Relaxed crystal structures

Nb5B6 (Cmmm), relaxed in r2SCAN:
{"group": "Cmmm", "cell": {"a": 3.154, "b": 22.802, "c": 3.305}, "sites": [["Nb", "2a", 0, 0, 0], ["Nb", "4i", 0, 0.3858, 0], ["Nb", "4j", 0, 0.1943, 0.5], ["B", "4i", 0, 0.2726, 0], ["B", "4j", 0, 0.0817, 0.5], ["B", "4j", 0, 0.4604, 0.5]]}
